Relaxed crystal structures

La2IrGa (Amm2), relaxed in r2SCAN:
{"group": "Amm2", "cell": {"a": 4.009, "b": 4.435, "c": 11.617}, "sites": [["La", "2a", 0, 0, 0.14], ["La", "2b", 0.5, 0, 0.8603], ["Ir", "2a", 0, 0, 0.4089], ["Ga", "2b", 0.5, 0, 0.5536]]}

LaGa (Cmcm), no spin, relaxed in r2SCAN:
{"group": "Cmcm", "cell": {"a": 4.602, "b": 11.475, "c": 4.249}, "sites": [["La", "4c", 0, 0.1387, 0.25], ["Ga", "4c", 0, 0.4327, 0.25]]}

La3Pt4Zn7 (C2/m), relaxed in r2SCAN:
{"group": "C2/m", "cell": {"a": 15.722, "b": 4.378, "c": 9.384, "beta": 123.89}, "sites": [["La", "2a", 0, 0, 0], ["La", "4i", 0.2992, 0, 0.2945], ["Pt", "4i", 0.1148, 0, 0.8307], ["Pt", "4i", 0.3403, 0, 0.7156], ["Zn", "2c", 0, 0, 0.5], ["Zn", "4i", 0.1406, 0, 0.4189], ["Zn", "4i", 0.3267, 0, 0.9844], ["Zn", "4i", 0.4967, 0, 0.696]]}

La3Pt4Zn7 (Immm), relaxed in r2SCAN:
{"group": "Immm", "cell": {"a": 4.421, "b": 9.276, "c": 13.109}, "sites": [["La", "2a", 0, 0, 0], ["La", "4i", 0, 0, 0.3077], ["Pt", "8l", 0, 0.2772, 0.1157], ["Zn", "8l", 0, 0.3449, 0.3184], ["Zn", "4h", 0, 0.2144, 0.5], ["Zn", "2d", 0.5, 0, 0.5]]}

La3Pt4Zn7 (Immm), relaxed in r2SCAN:
{"group": "Immm", "cell": {"a": 4.305, "b": 9.71, "c": 12.872}, "sites": [["La", "2a", 0, 0, 0], ["La", "4i", 0, 0, 0.2896], ["Zn", "8l", 0, 0.289, 0.1403], ["Pt", "8l", 0, 0.3563, 0.3463], ["Zn", "4h", 0, 0.1852, 0.5], ["Zn", "2d", 0.5, 0, 0.5]]}

LaGa2 (P6/mmm), no spin, relaxed in r2SCAN:
{"group": "P6/mmm", "cell": {"a": 4.296, "c": 4.49}, "sites": [["La", "1a", 0, 0, 0], ["Ga", "2d", "1/3", "2/3", 0.5]]}

LaGe2 (P6/mmm), no spin, relaxed in r2SCAN:
{"group": "P6/mmm", "cell": {"a": 4.414, "c": 4.3}, "sites": [["La", "1a", 0, 0, 0], ["Ge", "2d", "1/3", "2/3", 0.5]]}
